Relaxed structures from a DFT study of the reaction B2H6(g) → BH3* + BH3(g) (dissociative adsorption) at the two atoms of one dimer (bare Ge and bare Ge) on otherwise H-covered Si0.75Ge0.25(001)-2×1, strained to the lattice of Si (−1.0%)

They can include metastable forms and reference structures, such as a clean host or a free molecule. Learned potentials proposed many of the starting structures, and made any amorphous part.

A slab (Ge29H46Si83), relaxed in r2SCAN+rVV10 with the first 64 atoms held:
158
Lattice="15.3748 0 0 0 15.3748 0 0 0 22.5" pbc="T T F"
H 1.922 0.796 6.033
H 5.766 0.796 6.033
H 9.609 0.796 6.033
H 13.453 0.758 6
H 1.922 3.047 6.033
H 5.766 3.047 6.033
H 9.609 3.047 6.033
H 13.453 3.085 6
H 1.922 4.64 6.033
H 5.766 4.64 6.033
H 9.609 4.602 6
H 13.453 4.602 6
H 1.922 6.891 6.033
H 5.766 6.891 6.033
H 9.609 6.929 6
H 13.453 6.929 6
H 1.922 8.446 6
H 5.766 8.483 6.033
H 9.609 8.483 6.033
H 13.453 8.483 6.033
H 5.766 10.735 6.033
H 9.609 10.735 6.033
H 13.453 10.735 6.033
H 1.922 10.773 6
H 1.922 12.327 6.033
H 5.766 12.327 6.033
H 9.609 12.327 6.033
H 13.453 12.327 6.033
H 1.922 14.579 6.033
H 5.766 14.579 6.033
H 9.609 14.579 6.033
H 13.453 14.579 6.033
Si 1.922 1.922 7.009
Si 5.766 1.922 7.009
Si 9.609 1.922 7.009
Ge 13.453 1.922 7.009
Si 1.922 5.766 7.009
Si 5.766 5.766 7.009
Ge 9.609 5.766 7.009
Ge 13.453 5.766 7.009
Ge 1.922 9.609 7.009
Si 5.766 9.609 7.009
Si 9.609 9.609 7.009
Si 13.453 9.609 7.009
Si 1.922 13.453 7.009
Si 5.766 13.453 7.009
Si 9.609 13.453 7.009
Si 13.453 13.453 7.009
Si 0 1.922 8.391
Ge 3.844 1.922 8.391
Si 7.687 1.922 8.391
Si 11.531 1.922 8.391
Ge 0 5.766 8.391
Si 3.844 5.766 8.391
Si 7.687 5.766 8.391
Si 11.531 5.766 8.391
Si 0 9.609 8.391
Si 3.844 9.609 8.391
Si 7.687 9.609 8.391
Si 11.531 9.609 8.391
Ge 0 13.453 8.391
Ge 3.844 13.453 8.391
Si 7.687 13.453 8.391
Si 11.531 13.453 8.391
Si 7.634 3.848 9.742
Si 11.578 3.843 9.738
Si 7.681 11.53 9.741
Si 11.547 11.531 9.74
Si 7.656 0 9.758
Ge 11.562 -0.001 9.793
Si 15.345 0.025 9.779
Si 15.348 3.817 9.774
Si 3.862 3.869 9.77
Si 0.007 7.713 9.764
Si 3.868 7.69 9.753
Ge 7.648 7.685 9.798
Ge 11.539 7.688 9.781
Si 0 11.506 9.763
Si 3.861 11.507 9.764
Ge 3.871 15.371 9.84
Si 9.614 11.532 11.043
Si 1.882 0.006 11.106
Si 1.917 3.844 11.061
Ge 9.608 3.849 11.061
Si 1.935 7.691 11.061
Si 9.604 7.695 11.133
Si 1.93 11.522 11.065
Si 9.575 15.373 11.08
Si 13.482 0.009 11.242
Si 13.449 3.803 11.192
Si 5.756 3.852 11.185
Si 5.722 7.687 11.222
Ge 13.491 7.714 11.24
Ge 5.778 11.543 11.218
Ge 13.46 11.539 11.211
Si 5.805 15.352 11.242
Si 1.908 1.937 12.399
Si 9.602 1.904 12.409
Si 1.906 5.765 12.383
Si 9.593 5.781 12.448
Si 1.926 9.605 12.395
Si 9.593 9.633 12.413
Si 1.921 13.443 12.394
Si 9.59 13.444 12.373
Ge 5.736 1.932 12.633
Si 13.419 1.92 12.629
Si 13.492 13.476 12.635
Ge 13.471 5.723 12.655
Ge 5.742 5.759 12.652
Ge 5.788 9.582 12.697
Si 13.473 9.631 12.677
Si 5.783 13.469 12.663
Ge 0.07 1.937 13.926
Si 11.412 1.915 13.89
Si 3.694 1.952 13.902
Si 11.435 5.705 13.929
Si 0.136 5.762 13.918
Si 3.688 5.763 13.9
Si 0.121 9.614 13.901
Si 3.712 9.579 13.914
Si 11.449 9.67 13.894
Si 0.117 13.44 13.898
Si 7.808 13.433 13.896
Si 3.742 13.456 13.873
Ge 11.442 13.459 13.89
Ge 7.789 1.899 13.954
Ge 7.792 5.858 14.01
Si 7.842 9.56 13.972
Ge 10.492 7.699 14.822
Si 10.815 0.017 15.141
Si 3.121 3.857 15.142
Si 0.701 7.693 15.13
Si 3.103 7.673 15.136
Si 0.694 11.53 15.134
Si 8.386 11.524 15.127
Si 10.787 11.535 15.149
Si 0.688 15.346 15.141
Ge 3.127 0.002 15.153
Si 10.842 3.808 15.162
Si 0.724 3.871 15.172
Ge 8.409 3.853 15.245
Ge 3.136 11.531 15.156
Si 8.416 15.317 15.155
Ge 8.151 7.758 15.605
H 11.378 0.013 16.523
H 11.459 3.802 16.52
H 3.695 3.857 16.52
H 0.139 7.693 16.513
H 3.649 7.662 16.525
H 0.137 11.527 16.519
H 11.351 11.529 16.531
H 7.859 11.559 16.524
H 0.14 15.331 16.529
H 7.88 15.291 16.548
H 0.175 3.886 16.56
H 3.699 11.552 16.584
H 3.698 15.369 16.578
H 7.896 3.816 16.693

A slab (Ge29H46Si83), relaxed in r2SCAN+rVV10 with the first 64 atoms held:
158
Lattice="15.3748 0 0 0 15.3748 0 0 0 22.5" pbc="T T F"
H 1.922 0.796 6.033
H 5.766 0.796 6.033
H 9.609 0.796 6.033
H 13.453 0.758 6
H 1.922 3.047 6.033
H 5.766 3.047 6.033
H 9.609 3.047 6.033
H 13.453 3.085 6
H 1.922 4.64 6.033
H 5.766 4.64 6.033
H 9.609 4.602 6
H 13.453 4.602 6
H 1.922 6.891 6.033
H 5.766 6.891 6.033
H 9.609 6.929 6
H 13.453 6.929 6
H 1.922 8.446 6
H 5.766 8.483 6.033
H 9.609 8.483 6.033
H 13.453 8.483 6.033
H 5.766 10.735 6.033
H 9.609 10.735 6.033
H 13.453 10.735 6.033
H 1.922 10.773 6
H 1.922 12.327 6.033
H 5.766 12.327 6.033
H 9.609 12.327 6.033
H 13.453 12.327 6.033
H 1.922 14.579 6.033
H 5.766 14.579 6.033
H 9.609 14.579 6.033
H 13.453 14.579 6.033
Si 1.922 1.922 7.009
Si 5.766 1.922 7.009
Si 9.609 1.922 7.009
Ge 13.453 1.922 7.009
Si 1.922 5.766 7.009
Si 5.766 5.766 7.009
Ge 9.609 5.766 7.009
Ge 13.453 5.766 7.009
Ge 1.922 9.609 7.009
Si 5.766 9.609 7.009
Si 9.609 9.609 7.009
Si 13.453 9.609 7.009
Si 1.922 13.453 7.009
Si 5.766 13.453 7.009
Si 9.609 13.453 7.009
Si 13.453 13.453 7.009
Si 0 1.922 8.391
Ge 3.844 1.922 8.391
Si 7.687 1.922 8.391
Si 11.531 1.922 8.391
Ge 0 5.766 8.391
Si 3.844 5.766 8.391
Si 7.687 5.766 8.391
Si 11.531 5.766 8.391
Si 0 9.609 8.391
Si 3.844 9.609 8.391
Si 7.687 9.609 8.391
Si 11.531 9.609 8.391
Ge 0 13.453 8.391
Ge 3.844 13.453 8.391
Si 7.687 13.453 8.391
Si 11.531 13.453 8.391
Si 7.633 3.846 9.739
Si 11.575 3.845 9.741
Si 7.681 11.53 9.74
Si 11.547 11.531 9.74
Si 7.66 0 9.76
Ge 11.566 -0.001 9.792
Si 15.35 0.025 9.776
Si 15.341 3.818 9.776
Si 3.855 3.867 9.768
Si 0 7.713 9.765
Si 3.863 7.689 9.752
Ge 7.659 7.685 9.795
Ge 11.55 7.688 9.784
Si 3.852 11.509 9.761
Si 15.367 11.505 9.765
Ge 3.876 15.371 9.843
Si 9.613 11.533 11.042
Si 1.885 0.006 11.106
Si 9.581 -0.001 11.081
Si 1.912 3.844 11.061
Ge 9.599 3.853 11.064
Si 1.931 7.691 11.061
Si 9.611 7.694 11.134
Si 1.924 11.522 11.065
Si 13.489 0.008 11.237
Si 5.753 3.841 11.174
Si 13.445 3.813 11.2
Si 5.729 7.688 11.205
Ge 13.455 11.527 11.222
Ge 5.772 11.557 11.206
Si 5.812 15.353 11.247
Ge 13.498 7.711 11.257
Si 1.91 1.937 12.399
Si 9.611 1.905 12.408
Si 1.901 5.765 12.383
Si 1.918 9.605 12.395
Si 9.661 9.634 12.41
Si 1.922 13.443 12.394
Si 9.6 13.444 12.373
Si 9.655 5.783 12.452
Ge 5.74 1.933 12.641
Si 13.425 1.919 12.62
Ge 5.715 5.758 12.625
Si 13.496 13.476 12.628
Ge 13.446 5.721 12.681
Ge 5.756 9.587 12.667
Si 13.447 9.627 12.702
Si 5.788 13.468 12.671
Ge 0.071 1.938 13.925
Si 11.425 1.92 13.885
Si 3.694 1.951 13.903
Si 0.129 5.764 13.915
Si 3.681 5.761 13.903
Si 0.112 9.611 13.901
Si 3.702 9.581 13.917
Si 7.822 9.676 13.904
Si 0.118 13.439 13.897
Si 7.821 13.436 13.9
Si 3.743 13.457 13.875
Ge 11.454 13.454 13.888
Ge 7.802 1.894 13.957
Ge 7.769 5.736 13.972
Si 11.423 5.821 13.979
Si 11.435 9.555 13.952
Ge 8.796 7.732 14.847
Si 10.834 0.017 15.136
Si 10.925 3.844 15.139
Si 3.119 3.854 15.144
Si 0.701 7.692 15.13
Si 3.104 7.673 15.138
Si 0.689 11.526 15.133
Si 10.858 11.502 15.133
Si 8.455 11.552 15.145
Si 0.687 15.346 15.14
Ge 3.127 0.002 15.154
Si 0.722 3.874 15.171
Ge 3.132 11.535 15.159
Si 8.435 15.316 15.16
Ge 8.495 3.813 15.266
Ge 11.16 7.7 15.545
H 11.395 0.014 16.519
H 11.5 3.79 16.515
H 3.697 3.858 16.521
H 0.15 7.691 16.517
H 3.659 7.662 16.524
H 0.138 11.529 16.52
H 7.89 11.54 16.525
H 11.383 11.543 16.53
H 0.142 15.331 16.529
H 0.177 3.885 16.56
H 3.7 11.551 16.585
H 7.897 15.291 16.552
H 3.7 15.369 16.578
H 7.93 3.838 16.693

A slab (B2Ge29H52Si83), relaxed in r2SCAN+rVV10 with the first 64 atoms held:
166
Lattice="15.3748 0 0 0 15.3748 0 0 0 25" pbc="T T F"
H 1.922 0.796 6.033
H 5.766 0.796 6.033
H 9.609 0.796 6.033
H 13.453 0.758 6
H 1.922 3.047 6.033
H 5.766 3.047 6.033
H 9.609 3.047 6.033
H 13.453 3.085 6
H 1.922 4.64 6.033
H 5.766 4.64 6.033
H 9.609 4.602 6
H 13.453 4.602 6
H 1.922 6.891 6.033
H 5.766 6.891 6.033
H 9.609 6.929 6
H 13.453 6.929 6
H 1.922 8.446 6
H 5.766 8.483 6.033
H 9.609 8.483 6.033
H 13.453 8.483 6.033
H 5.766 10.735 6.033
H 9.609 10.735 6.033
H 13.453 10.735 6.033
H 1.922 10.773 6
H 1.922 12.327 6.033
H 5.766 12.327 6.033
H 9.609 12.327 6.033
H 13.453 12.327 6.033
H 1.922 14.579 6.033
H 5.766 14.579 6.033
H 9.609 14.579 6.033
H 13.453 14.579 6.033
Si 1.922 1.922 7.009
Si 5.766 1.922 7.009
Si 9.609 1.922 7.009
Ge 13.453 1.922 7.009
Si 1.922 5.766 7.009
Si 5.766 5.766 7.009
Ge 9.609 5.766 7.009
Ge 13.453 5.766 7.009
Ge 1.922 9.609 7.009
Si 5.766 9.609 7.009
Si 9.609 9.609 7.009
Si 13.453 9.609 7.009
Si 1.922 13.453 7.009
Si 5.766 13.453 7.009
Si 9.609 13.453 7.009
Si 13.453 13.453 7.009
Si 0 1.922 8.391
Ge 3.844 1.922 8.391
Si 7.687 1.922 8.391
Si 11.531 1.922 8.391
Ge 0 5.766 8.391
Si 3.844 5.766 8.391
Si 7.687 5.766 8.391
Si 11.531 5.766 8.391
Si 0 9.609 8.391
Si 3.844 9.609 8.391
Si 7.687 9.609 8.391
Si 11.531 9.609 8.391
Ge 0 13.453 8.391
Ge 3.844 13.453 8.391
Si 7.687 13.453 8.391
Si 11.531 13.453 8.391
Si 7.634 3.847 9.741
Si 11.577 3.844 9.74
Si 7.681 11.53 9.74
Si 11.546 11.53 9.742
Si 7.655 0 9.758
Ge 11.562 -0.001 9.793
Si 15.346 0.025 9.779
Si 15.347 3.818 9.775
Si 3.861 3.868 9.77
Si 0.007 7.713 9.764
Si 3.867 7.69 9.752
Ge 7.647 7.685 9.795
Ge 11.54 7.688 9.78
Si -0.001 11.506 9.763
Si 3.86 11.507 9.763
Ge 3.871 15.371 9.841
Si 9.612 11.533 11.046
Si 1.882 0.007 11.107
Si 1.915 3.844 11.062
Ge 9.606 3.847 11.065
Si 1.934 7.691 11.062
Si 9.605 7.695 11.127
Si 1.929 11.523 11.065
Si 9.575 15.372 11.08
Si 13.483 0.008 11.242
Si 5.756 3.849 11.181
Si 13.448 3.804 11.195
Si 5.722 7.687 11.218
Ge 13.492 7.715 11.24
Ge 5.777 11.546 11.214
Ge 13.459 11.537 11.215
Si 5.805 15.352 11.243
Si 1.908 1.938 12.401
Si 9.6 1.901 12.41
Si 1.907 5.765 12.384
Si 9.587 5.783 12.444
Si 1.927 9.607 12.395
Si 9.589 9.631 12.409
Si 1.921 13.443 12.395
Si 9.59 13.445 12.375
Ge 5.737 1.931 12.632
Si 13.419 1.92 12.63
Ge 5.748 5.756 12.644
Si 13.492 13.475 12.637
Ge 13.471 5.726 12.66
Ge 5.793 9.585 12.687
Si 13.473 9.627 12.682
Si 5.784 13.468 12.663
Ge 0.07 1.937 13.928
Si 11.411 1.913 13.888
Si 3.695 1.952 13.902
Si 11.424 5.708 13.919
Si 0.139 5.764 13.924
Si 3.697 5.758 13.892
Si 0.124 9.614 13.906
Si 3.72 9.583 13.906
Si 11.439 9.668 13.883
Si 0.118 13.439 13.9
Si 7.808 13.432 13.898
Si 3.743 13.457 13.873
Ge 11.442 13.459 13.894
Ge 7.788 1.9 13.957
Ge 7.79 5.873 14.008
Si 7.839 9.551 13.969
Ge 10.514 7.704 14.877
Si 10.814 0.017 15.143
Si 3.125 3.858 15.142
Si 0.734 7.695 15.125
Si 3.131 7.673 15.123
Si 0.697 11.53 15.137
Si 8.385 11.517 15.121
Si 10.788 11.529 15.146
Si 0.689 15.346 15.143
Ge 3.128 0.002 15.153
Si 10.841 3.809 15.154
Si 0.727 3.871 15.175
Ge 8.406 3.862 15.238
Ge 3.14 11.53 15.156
Si 8.415 15.317 15.157
Ge 8.124 7.759 15.621
H 11.378 0.016 16.525
H 11.464 3.8 16.51
H 3.698 3.859 16.52
H 0.22 7.697 16.525
H 3.67 7.662 16.515
H 0.141 11.526 16.523
H 11.354 11.515 16.528
H 7.861 11.552 16.52
H 0.143 15.331 16.532
H 0.177 3.89 16.563
H 3.704 11.55 16.584
H 7.88 15.291 16.551
H 3.699 15.369 16.579
H 7.9 3.823 16.688
H 13.088 6.653 16.774
H 11.357 7.761 16.844
H 13.214 8.694 16.814
B 12.534 7.778 17.137
B 13.107 6.428 18.082
H 12.335 5.569 18.349
H 14.243 6.406 18.427
H 12.595 7.599 18.43

A slab (B2Ge29H52Si83), relaxed in r2SCAN+rVV10 with the first 64 atoms held:
166
Lattice="15.3748 0 0 0 15.3748 0 0 0 25" pbc="T T F"
H 1.922 0.796 6.033
H 5.766 0.796 6.033
H 9.609 0.796 6.033
H 13.453 0.758 6
H 1.922 3.047 6.033
H 5.766 3.047 6.033
H 9.609 3.047 6.033
H 13.453 3.085 6
H 1.922 4.64 6.033
H 5.766 4.64 6.033
H 9.609 4.602 6
H 13.453 4.602 6
H 1.922 6.891 6.033
H 5.766 6.891 6.033
H 9.609 6.929 6
H 13.453 6.929 6
H 1.922 8.446 6
H 5.766 8.483 6.033
H 9.609 8.483 6.033
H 13.453 8.483 6.033
H 5.766 10.735 6.033
H 9.609 10.735 6.033
H 13.453 10.735 6.033
H 1.922 10.773 6
H 1.922 12.327 6.033
H 5.766 12.327 6.033
H 9.609 12.327 6.033
H 13.453 12.327 6.033
H 1.922 14.579 6.033
H 5.766 14.579 6.033
H 9.609 14.579 6.033
H 13.453 14.579 6.033
Si 1.922 1.922 7.009
Si 5.766 1.922 7.009
Si 9.609 1.922 7.009
Ge 13.453 1.922 7.009
Si 1.922 5.766 7.009
Si 5.766 5.766 7.009
Ge 9.609 5.766 7.009
Ge 13.453 5.766 7.009
Ge 1.922 9.609 7.009
Si 5.766 9.609 7.009
Si 9.609 9.609 7.009
Si 13.453 9.609 7.009
Si 1.922 13.453 7.009
Si 5.766 13.453 7.009
Si 9.609 13.453 7.009
Si 13.453 13.453 7.009
Si 0 1.922 8.391
Ge 3.844 1.922 8.391
Si 7.687 1.922 8.391
Si 11.531 1.922 8.391
Ge 0 5.766 8.391
Si 3.844 5.766 8.391
Si 7.687 5.766 8.391
Si 11.531 5.766 8.391
Si 0 9.609 8.391
Si 3.844 9.609 8.391
Si 7.687 9.609 8.391
Si 11.531 9.609 8.391
Ge 0 13.453 8.391
Ge 3.844 13.453 8.391
Si 7.687 13.453 8.391
Si 11.531 13.453 8.391
Si 7.633 3.846 9.739
Si 11.576 3.844 9.74
Si 7.683 11.53 9.741
Si 11.545 11.53 9.742
Si 7.655 0 9.758
Ge 11.562 -0.001 9.793
Si 15.346 0.025 9.779
Si 15.347 3.818 9.775
Si 3.861 3.868 9.77
Si 0.006 7.713 9.764
Si 3.868 7.69 9.752
Ge 7.65 7.686 9.797
Ge 11.54 7.688 9.781
Si -0.001 11.506 9.763
Si 3.861 11.507 9.763
Ge 3.871 15.371 9.841
Si 1.882 0.006 11.106
Si 1.916 3.843 11.061
Ge 9.604 3.847 11.063
Si 1.935 7.69 11.061
Si 9.607 7.694 11.132
Si 1.93 11.523 11.064
Si 9.614 11.528 11.051
Si 9.575 15.373 11.08
Si 13.482 0.009 11.242
Si 13.447 3.804 11.194
Si 5.756 3.85 11.18
Si 5.723 7.687 11.218
Ge 13.491 7.714 11.241
Ge 5.778 11.546 11.214
Ge 13.459 11.538 11.214
Si 5.805 15.353 11.242
Si 1.908 1.937 12.4
Si 9.6 1.903 12.411
Si 1.908 5.763 12.383
Si 9.59 5.779 12.444
Si 1.931 9.606 12.394
Si 9.595 9.628 12.421
Si 1.921 13.443 12.395
Si 9.588 13.445 12.373
Ge 5.738 1.932 12.632
Si 13.418 1.921 12.631
Ge 5.75 5.757 12.643
Si 13.492 13.476 12.636
Ge 13.47 5.725 12.659
Ge 5.796 9.585 12.687
Si 13.472 9.629 12.683
Si 5.784 13.469 12.662
Ge 0.071 1.937 13.927
Si 11.411 1.917 13.892
Si 3.696 1.951 13.9
Si 11.424 5.709 13.917
Si 0.138 5.759 13.921
Si 3.698 5.757 13.891
Si 0.125 9.616 13.902
Si 3.723 9.583 13.906
Si 11.447 9.67 13.902
Si 0.117 13.44 13.9
Si 7.808 13.433 13.897
Si 3.744 13.457 13.873
Ge 11.441 13.463 13.89
Ge 7.789 1.902 13.957
Ge 7.792 5.877 14.008
Si 7.84 9.549 13.974
Ge 10.521 7.698 14.889
Si 10.813 0.018 15.143
Si 3.127 3.857 15.14
Si 0.734 7.693 15.112
Si 3.131 7.672 15.123
Si 0.698 11.53 15.136
Si 8.384 11.519 15.123
Si 10.786 11.54 15.149
Si 0.689 15.346 15.143
Ge 3.129 0.002 15.152
Si 10.84 3.815 15.158
Si 0.73 3.869 15.175
Ge 8.406 3.865 15.237
Ge 3.141 11.53 15.155
Si 8.414 15.319 15.157
Ge 8.125 7.759 15.625
H 11.377 0.012 16.525
H 11.458 3.813 16.517
H 3.702 3.858 16.518
H 0.217 7.697 16.514
H 3.665 7.661 16.517
H 0.142 11.523 16.522
H 11.349 11.55 16.532
H 7.859 11.557 16.521
H 0.143 15.331 16.532
H 0.185 3.885 16.565
H 3.704 11.551 16.584
H 7.88 15.292 16.55
H 3.699 15.37 16.578
H 7.897 3.824 16.687
H 11.379 7.534 16.758
H 13.375 7.885 17.005
B 12.184 8.067 17.494
H 13.547 5.94 17.644
H 12.033 9.197 17.816
B 13.494 7.058 18.039
H 12.278 7.292 18.534
H 14.285 7.515 18.796

A slab (B2Ge29H52Si83), relaxed in r2SCAN+rVV10 with the first 64 atoms held:
166
Lattice="15.3748 0 0 0 15.3748 0 0 0 25" pbc="T T F"
H 1.922 0.796 6.033
H 5.766 0.796 6.033
H 9.609 0.796 6.033
H 13.453 0.758 6
H 1.922 3.047 6.033
H 5.766 3.047 6.033
H 9.609 3.047 6.033
H 13.453 3.085 6
H 1.922 4.64 6.033
H 5.766 4.64 6.033
H 9.609 4.602 6
H 13.453 4.602 6
H 1.922 6.891 6.033
H 5.766 6.891 6.033
H 9.609 6.929 6
H 13.453 6.929 6
H 1.922 8.446 6
H 5.766 8.483 6.033
H 9.609 8.483 6.033
H 13.453 8.483 6.033
H 5.766 10.735 6.033
H 9.609 10.735 6.033
H 13.453 10.735 6.033
H 1.922 10.773 6
H 1.922 12.327 6.033
H 5.766 12.327 6.033
H 9.609 12.327 6.033
H 13.453 12.327 6.033
H 1.922 14.579 6.033
H 5.766 14.579 6.033
H 9.609 14.579 6.033
H 13.453 14.579 6.033
Si 1.922 1.922 7.009
Si 5.766 1.922 7.009
Si 9.609 1.922 7.009
Ge 13.453 1.922 7.009
Si 1.922 5.766 7.009
Si 5.766 5.766 7.009
Ge 9.609 5.766 7.009
Ge 13.453 5.766 7.009
Ge 1.922 9.609 7.009
Si 5.766 9.609 7.009
Si 9.609 9.609 7.009
Si 13.453 9.609 7.009
Si 1.922 13.453 7.009
Si 5.766 13.453 7.009
Si 9.609 13.453 7.009
Si 13.453 13.453 7.009
Si 0 1.922 8.391
Ge 3.844 1.922 8.391
Si 7.687 1.922 8.391
Si 11.531 1.922 8.391
Ge 0 5.766 8.391
Si 3.844 5.766 8.391
Si 7.687 5.766 8.391
Si 11.531 5.766 8.391
Si 0 9.609 8.391
Si 3.844 9.609 8.391
Si 7.687 9.609 8.391
Si 11.531 9.609 8.391
Ge 0 13.453 8.391
Ge 3.844 13.453 8.391
Si 7.687 13.453 8.391
Si 11.531 13.453 8.391
Si 7.634 3.847 9.741
Si 11.573 3.844 9.741
Si 7.683 11.529 9.741
Si 11.548 11.532 9.739
Si 7.66 0 9.76
Si 15.349 0.025 9.776
Si 15.341 3.818 9.775
Si 3.855 3.868 9.769
Si 0.001 7.713 9.764
Si 3.863 7.689 9.752
Ge 7.659 7.685 9.794
Ge 11.549 7.688 9.783
Si 3.853 11.508 9.762
Si 15.368 11.505 9.765
Ge 3.875 15.371 9.844
Ge 11.566 15.373 9.792
Si 9.616 11.533 11.045
Si 1.885 0.006 11.107
Si 1.911 3.842 11.06
Ge 9.601 3.853 11.069
Si 1.931 7.691 11.061
Si 9.61 7.693 11.132
Si 1.925 11.522 11.065
Si 9.58 15.372 11.081
Si 13.488 0.007 11.237
Si 5.754 3.841 11.177
Si 13.444 3.811 11.197
Si 5.728 7.688 11.205
Ge 13.455 11.529 11.219
Ge 5.773 11.557 11.208
Si 5.811 15.353 11.248
Ge 13.497 7.711 11.254
Si 1.909 1.937 12.4
Si 9.613 1.903 12.409
Si 1.896 5.763 12.38
Si 1.919 9.606 12.396
Si 9.667 9.633 12.407
Si 1.922 13.443 12.395
Si 9.6 13.445 12.375
Si 9.655 5.784 12.455
Ge 5.74 1.932 12.642
Si 13.423 1.919 12.62
Ge 5.717 5.761 12.629
Si 13.495 13.475 12.627
Ge 13.439 5.719 12.674
Ge 5.758 9.585 12.669
Si 13.443 9.629 12.694
Si 5.788 13.469 12.673
Ge 0.07 1.937 13.925
Si 11.425 1.921 13.887
Si 3.695 1.951 13.904
Si 0.121 5.76 13.909
Si 3.678 5.757 13.899
Si 0.106 9.615 13.894
Si 3.703 9.584 13.921
Si 7.832 9.676 13.889
Si 0.116 13.439 13.897
Si 7.82 13.437 13.903
Si 3.743 13.457 13.876
Ge 11.453 13.453 13.891
Ge 7.802 1.893 13.956
Ge 7.777 5.739 13.971
Si 11.424 5.832 13.98
Si 11.439 9.544 13.95
Ge 8.774 7.742 14.905
Si 10.835 0.017 15.138
Si 3.116 3.853 15.145
Si 10.924 3.85 15.134
Si 0.681 7.692 15.119
Si 3.08 7.67 15.121
Si 0.686 11.526 15.133
Si 8.454 11.547 15.139
Si 10.858 11.494 15.127
Si 0.686 15.346 15.14
Ge 3.126 0.001 15.156
Si 0.718 3.875 15.17
Ge 3.129 11.536 15.162
Si 8.436 15.317 15.163
Ge 8.493 3.813 15.265
Ge 11.183 7.701 15.564
H 11.394 0.014 16.522
H 11.497 3.794 16.512
H 3.694 3.863 16.521
H 3.604 7.648 16.52
H 0.141 7.69 16.511
H 0.134 11.527 16.519
H 7.888 11.525 16.521
H 11.379 11.537 16.526
H 0.141 15.331 16.53
H 0.174 3.888 16.56
H 3.695 11.553 16.59
H 7.897 15.294 16.555
H 3.698 15.369 16.58
H 7.929 3.817 16.693
H 7.905 8.086 16.795
H 5.967 7.451 16.957
B 7.157 7.427 17.486
H 5.514 9.346 17.614
H 7.448 6.322 17.8
B 5.699 8.236 17.993
H 6.91 8.153 18.538
H 4.947 7.664 18.71
